Relaxed structures: Pm-3m Rb3AuO(100) on P63mc ZnO(11-20)

2 cells of Rb3AuO(100) on 2 of ZnO(11-20), with [001] along [1-100]; the film is strained by +2.5% and −4.8% in the plane and +0.7% along its normal. The learned potential PET-MAD placed the film on the substrate, for up to three pairs of terminations. DFT then relaxed up to 6 Å on each side of the interface, with the rest of the substrate held and the rest of the film rigid, and the same atoms of each slab alone.

The interface (10 Au, 66 O, 30 Rb and 56 Zn atoms), relaxed in r2SCAN+rVV10:
162
Lattice="0 5.5981 0 -10.4037 0 0 0 0 64" pbc="T T F"
O -7.161 0.98 6.885
O -1.96 0.98 6.885
O -9.762 4.628 6.888
O -4.56 4.628 6.888
Zn -5.339 0.711 7.131
Zn -0.137 0.711 7.131
Zn -7.939 4.895 7.133
Zn -2.737 4.895 7.133
O -9.773 1.843 8.507
O -4.571 1.843 8.507
Zn -7.803 1.911 8.456
Zn -2.601 1.911 8.456
Zn -5.202 3.692 8.454
Zn 0 3.692 8.454
O -7.171 3.761 8.506
O -1.97 3.761 8.506
O -7.186 0.95 10.103
Zn -5.211 0.916 10.137
O -1.984 0.95 10.103
Zn -0.009 0.916 10.137
O -9.786 4.651 10.104
Zn -7.811 4.683 10.138
O -4.584 4.651 10.104
Zn -2.61 4.683 10.138
O -9.776 1.866 11.726
Zn -7.801 1.866 11.726
O -4.574 1.866 11.726
Zn -2.599 1.866 11.726
Zn -10.402 3.732 11.726
O -7.175 3.732 11.726
Zn -5.2 3.732 11.726
O -1.974 3.732 11.726
Zn -10.402 0.933 13.342
O -7.175 0.933 13.342
Zn -5.2 0.933 13.342
O -1.974 0.933 13.342
O -9.776 4.665 13.342
Zn -7.801 4.665 13.342
O -4.574 4.665 13.342
Zn -2.599 4.665 13.342
O -9.776 1.866 14.958
Zn -7.801 1.866 14.958
O -4.574 1.866 14.958
Zn -2.599 1.866 14.958
Zn -10.402 3.732 14.958
O -7.175 3.732 14.958
Zn -5.2 3.732 14.958
O -1.974 3.732 14.958
Zn -10.402 0.933 16.574
O -7.175 0.933 16.574
Zn -5.2 0.933 16.574
O -1.974 0.933 16.574
O -9.776 4.665 16.574
Zn -7.801 4.665 16.574
O -4.574 4.665 16.574
Zn -2.599 4.665 16.574
O -9.776 1.866 18.19
Zn -7.801 1.866 18.19
O -4.574 1.866 18.19
Zn -2.599 1.866 18.19
Zn -10.402 3.732 18.19
O -7.175 3.732 18.19
Zn -5.2 3.732 18.19
O -1.974 3.732 18.19
Zn -10.402 0.933 19.806
O -7.175 0.933 19.806
Zn -5.2 0.933 19.806
O -1.974 0.933 19.806
O -9.776 4.665 19.806
Zn -7.801 4.665 19.806
O -4.574 4.665 19.806
Zn -2.599 4.665 19.806
O -9.776 1.866 21.422
Zn -7.801 1.866 21.422
O -4.574 1.866 21.422
Zn -2.599 1.866 21.422
Zn -10.402 3.732 21.422
O -7.175 3.732 21.422
Zn -5.2 3.732 21.422
O -1.974 3.732 21.422
Zn -10.397 0.934 23.032
O -7.164 0.927 23.02
Zn -5.187 0.92 23.038
O -1.967 0.93 23.031
O -9.762 4.675 23.021
Zn -7.784 4.663 23.03
Zn -2.625 4.67 23.019
O -4.592 4.639 23.072
Zn -7.811 1.885 24.576
Zn -2.607 1.91 24.584
Zn -0.006 3.733 24.592
O -4.572 1.83 24.671
O -9.791 1.863 24.666
O -7.18 3.741 24.653
Zn -5.2 3.706 24.725
O -1.981 3.778 24.659
O -7.175 0.974 26.226
O -9.755 4.662 26.223
Zn -2.662 4.799 26.228
Zn -5.197 0.862 26.305
Zn -0.019 0.892 26.297
O -1.988 1.037 26.274
Zn -7.757 4.717 26.276
O -4.598 4.581 26.372
Zn -7.955 2.22 27.448
Zn -2.909 2.313 27.453
Zn -0.118 3.482 27.533
O -1.919 3.855 27.817
O -9.745 1.814 27.895
O -4.616 1.769 27.906
O -7.194 3.838 27.903
Zn -5.239 3.647 28.239
Rb -2.702 0.111 29.673
Rb -6.65 0.465 29.661
O -4.796 4.25 29.924
Rb -4.733 3.176 32.325
Rb -9.848 3.249 32.512
Au -1.922 0.571 32.922
Au -7.43 0.537 32.958
O -9.885 3.253 35.142
Rb -2.096 3.42 35.15
Rb -4.674 0.496 35.164
O -4.683 3.266 35.186
Rb -7.27 3.372 35.239
Rb -9.893 0.494 35.362
Au -7.289 0.456 37.93
Au -2.087 0.456 37.93
Rb -9.89 3.255 37.93
Rb -4.688 3.255 37.93
Rb -9.89 0.456 40.68
Rb -4.688 0.456 40.68
O -9.89 3.255 40.68
Rb -7.289 3.255 40.68
O -4.688 3.255 40.68
Rb -2.087 3.255 40.68
Au -7.289 0.456 43.429
Au -2.087 0.456 43.429
Rb -9.89 3.255 43.429
Rb -4.688 3.255 43.429
Rb -9.89 0.456 46.179
Rb -4.688 0.456 46.179
O -9.89 3.255 46.179
Rb -7.289 3.255 46.179
O -4.688 3.255 46.179
Rb -2.087 3.255 46.179
Au -7.289 0.456 48.929
Au -2.087 0.456 48.929
Rb -9.89 3.255 48.929
Rb -4.688 3.255 48.929
Rb -2.078 3.236 51.265
Rb -4.792 0.458 51.565
Rb -9.785 0.461 51.684
O -9.882 3.27 51.668
O -4.675 3.265 51.767
Rb -7.316 3.246 52.158
Au -2.196 0.476 53.981
Rb -4.351 3.268 54.315
Rb -0.107 3.274 54.383
Au -7.085 0.458 54.481
O -9.759 3.258 56.9
Rb -7.352 3.257 56.852
Rb -0.02 0.467 57.105

The strained slab of Pm-3m Rb3AuO(100) alone (10 Au, 10 O and 30 Rb atoms), relaxed in r2SCAN+rVV10:
50
Lattice="0 5.5981 0 -10.4037 0 0 0 0 40.96" pbc="T T F"
Rb -5.251 0.446 6.808
O -4.595 3.242 7.03
Rb -2.183 3.235 7.046
Au -1.905 0.432 9.385
Rb -5.353 3.252 9.539
Rb -9.579 3.253 9.592
Au -7.429 0.458 9.968
Rb -2.117 3.222 11.71
O -9.891 3.251 12.14
Rb -4.575 0.435 12.229
O -4.677 3.233 12.239
Rb -10.004 0.443 12.352
Rb -7.279 3.225 12.624
Au -7.295 0.437 14.977
Au -2.093 0.437 14.977
Rb -9.895 3.236 14.977
Rb -4.694 3.236 14.977
Rb -9.895 0.437 17.727
Rb -4.694 0.437 17.727
O -9.895 3.236 17.727
Rb -7.295 3.236 17.727
O -4.694 3.236 17.727
Rb -2.093 3.236 17.727
Au -7.295 0.437 20.476
Au -2.093 0.437 20.476
Rb -9.895 3.236 20.476
Rb -4.694 3.236 20.476
Rb -9.895 0.437 23.226
Rb -4.694 0.437 23.226
O -9.895 3.236 23.226
Rb -7.295 3.236 23.226
O -4.694 3.236 23.226
Rb -2.093 3.236 23.226
Au -7.295 0.437 25.976
Au -2.093 0.437 25.976
Rb -9.895 3.236 25.976
Rb -4.694 3.236 25.976
Rb -2.083 3.217 28.312
Rb -4.797 0.439 28.612
Rb -9.79 0.442 28.73
O -9.887 3.251 28.715
O -4.68 3.246 28.814
Rb -7.321 3.227 29.205
Au -2.201 0.457 31.028
Rb -4.357 3.249 31.362
Rb -0.113 3.256 31.429
Au -7.09 0.439 31.528
O -9.765 3.239 33.947
Rb -7.357 3.238 33.898
Rb -0.025 0.448 34.152

The interface (10 Au, 66 O, 30 Rb and 56 Zn atoms), relaxed in r2SCAN+rVV10:
162
Lattice="0 5.5981 0 -10.4037 0 0 0 0 64" pbc="T T F"
O -7.161 0.98 7.124
O -1.96 0.98 7.124
O -9.762 4.628 7.126
O -4.56 4.628 7.126
Zn -5.339 0.711 7.37
Zn -0.137 0.711 7.37
Zn -7.939 4.895 7.372
Zn -2.737 4.895 7.372
O -9.773 1.843 8.746
O -4.571 1.843 8.746
Zn -7.803 1.911 8.694
Zn -2.601 1.911 8.694
Zn -5.202 3.692 8.693
Zn 0 3.692 8.693
O -7.171 3.761 8.745
O -1.97 3.761 8.745
O -7.186 0.95 10.342
O -1.984 0.95 10.342
O -9.786 4.651 10.343
O -4.584 4.651 10.343
Zn -5.211 0.916 10.376
Zn -0.009 0.916 10.376
Zn -7.811 4.683 10.377
Zn -2.61 4.683 10.377
O -9.776 1.866 11.965
Zn -7.801 1.866 11.965
O -4.574 1.866 11.965
Zn -2.599 1.866 11.965
Zn -10.402 3.732 11.965
O -7.175 3.732 11.965
Zn -5.2 3.732 11.965
O -1.974 3.732 11.965
Zn -10.402 0.933 13.581
O -7.175 0.933 13.581
Zn -5.2 0.933 13.581
O -1.974 0.933 13.581
O -9.776 4.665 13.581
Zn -7.801 4.665 13.581
O -4.574 4.665 13.581
Zn -2.599 4.665 13.581
O -9.776 1.866 15.197
Zn -7.801 1.866 15.197
O -4.574 1.866 15.197
Zn -2.599 1.866 15.197
Zn -10.402 3.732 15.197
O -7.175 3.732 15.197
Zn -5.2 3.732 15.197
O -1.974 3.732 15.197
Zn -10.402 0.933 16.813
O -7.175 0.933 16.813
Zn -5.2 0.933 16.813
O -1.974 0.933 16.813
O -9.776 4.665 16.813
Zn -7.801 4.665 16.813
O -4.574 4.665 16.813
Zn -2.599 4.665 16.813
O -9.776 1.866 18.429
Zn -7.801 1.866 18.429
O -4.574 1.866 18.429
Zn -2.599 1.866 18.429
Zn -10.402 3.732 18.429
O -7.175 3.732 18.429
Zn -5.2 3.732 18.429
O -1.974 3.732 18.429
Zn -10.402 0.933 20.045
O -7.175 0.933 20.045
Zn -5.2 0.933 20.045
O -1.974 0.933 20.045
O -9.776 4.665 20.045
Zn -7.801 4.665 20.045
O -4.574 4.665 20.045
Zn -2.599 4.665 20.045
O -9.776 1.866 21.661
Zn -7.801 1.866 21.661
O -4.574 1.866 21.661
Zn -2.599 1.866 21.661
Zn -10.402 3.732 21.661
O -7.175 3.732 21.661
Zn -5.2 3.732 21.661
O -1.974 3.732 21.661
O -7.174 0.924 23.276
Zn -5.199 0.931 23.258
O -1.977 0.945 23.286
Zn -0.004 0.942 23.279
O -9.783 4.668 23.29
Zn -7.814 4.66 23.268
O -4.563 4.674 23.256
Zn -2.583 4.676 23.259
Zn -7.83 1.867 24.843
Zn -5.24 3.699 24.777
O -9.796 1.845 24.931
O -4.594 1.847 24.899
Zn -2.609 1.891 24.883
Zn -10.395 3.724 24.89
O -7.211 3.742 24.925
O -1.964 3.745 24.877
O -4.581 4.593 26.435
Zn -5.185 0.834 26.492
O -7.165 0.949 26.494
O -2.019 0.971 26.52
Zn -2.597 4.696 26.473
Zn -0.055 0.908 26.574
O -9.809 4.649 26.566
Zn -7.845 4.714 26.556
Zn -5.376 3.311 27.599
Zn -7.974 2.118 27.788
Zn -0.238 3.556 27.967
O -9.773 1.888 28.127
Zn -2.662 1.949 28.123
O -7.119 3.768 28.139
O -2.081 3.797 28.102
O -4.586 1.717 28.15
Rb -4.052 4.931 29.706
Au -1.416 1.216 30.163
Rb -7.195 4.162 31.073
Rb -1.648 4.063 32.119
O -4.607 4.363 32.176
Rb -9.4 1.432 32.431
O -9.438 4.257 32.373
Rb -4.36 1.589 32.468
Rb -4.556 4.377 34.886
Au -1.745 1.509 35.042
Rb -9.309 4.299 34.977
Au -6.921 1.531 35.226
Rb -9.544 1.526 37.713
Rb -4.343 1.526 37.713
O -9.544 4.325 37.713
Rb -6.944 4.325 37.713
O -4.343 4.325 37.713
Rb -1.742 4.325 37.713
Au -6.944 1.526 40.463
Au -1.742 1.526 40.463
Rb -9.544 4.325 40.463
Rb -4.343 4.325 40.463
Rb -9.544 1.526 43.213
Rb -4.343 1.526 43.213
O -9.544 4.325 43.213
Rb -6.944 4.325 43.213
O -4.343 4.325 43.213
Rb -1.742 4.325 43.213
Au -6.944 1.526 45.962
Au -1.742 1.526 45.962
Rb -9.544 4.325 45.962
Rb -4.343 4.325 45.962
Rb -9.544 1.526 48.712
Rb -4.343 1.526 48.712
O -9.544 4.325 48.712
Rb -6.944 4.325 48.712
O -4.343 4.325 48.712
Rb -1.742 4.325 48.712
Au -1.673 1.528 51.296
Au -6.976 1.527 51.406
Rb -9.306 4.328 51.447
Rb -4.724 4.324 51.457
Rb -1.833 4.323 53.432
Rb -9.453 1.531 53.924
O -4.368 4.326 54.102
O -9.69 4.335 54.31
Rb -4.45 1.531 54.582
Rb -6.881 4.332 54.859
Au -7.619 1.541 56.855
Rb -9.771 4.33 56.869

The strained slab of Pm-3m Rb3AuO(100) alone (10 Au, 10 O and 30 Rb atoms), relaxed in r2SCAN+rVV10:
50
Lattice="0 5.5981 0 -10.4037 0 0 0 0 40.96" pbc="T T F"
Au -2.475 1.524 6.859
Rb -4.585 4.319 6.85
Rb -1.65 4.326 8.737
Rb -9.686 1.523 9.2
O -4.455 4.321 9.406
O -9.58 4.322 9.628
Rb -4.215 1.522 9.793
Rb -7.035 4.353 10.259
Rb -9.938 4.261 12.257
Rb -4.095 4.299 12.253
Au -6.88 1.547 12.403
Au -1.781 1.49 12.376
Rb -9.537 1.517 15.002
Rb -4.335 1.517 15.002
O -9.537 4.316 15.002
Rb -6.936 4.316 15.002
O -4.335 4.316 15.002
Rb -1.734 4.316 15.002
Au -6.936 1.517 17.752
Au -1.734 1.517 17.752
Rb -9.537 4.316 17.752
Rb -4.335 4.316 17.752
Rb -9.537 1.517 20.502
Rb -4.335 1.517 20.502
O -9.537 4.316 20.502
Rb -6.936 4.316 20.502
O -4.335 4.316 20.502
Rb -1.734 4.316 20.502
Au -6.936 1.517 23.251
Au -1.734 1.517 23.251
Rb -9.537 4.316 23.251
Rb -4.335 4.316 23.251
Rb -9.537 1.517 26.001
Rb -4.335 1.517 26.001
O -9.537 4.316 26.001
Rb -6.936 4.316 26.001
O -4.335 4.316 26.001
Rb -1.734 4.316 26.001
Au -1.665 1.519 28.585
Au -6.969 1.518 28.695
Rb -9.298 4.318 28.736
Rb -4.717 4.314 28.746
Rb -1.826 4.314 30.721
Rb -9.445 1.522 31.213
O -4.361 4.316 31.391
O -9.683 4.326 31.599
Rb -4.442 1.522 31.871
Rb -6.874 4.323 32.148
Au -7.612 1.532 34.143
Rb -9.764 4.32 34.158
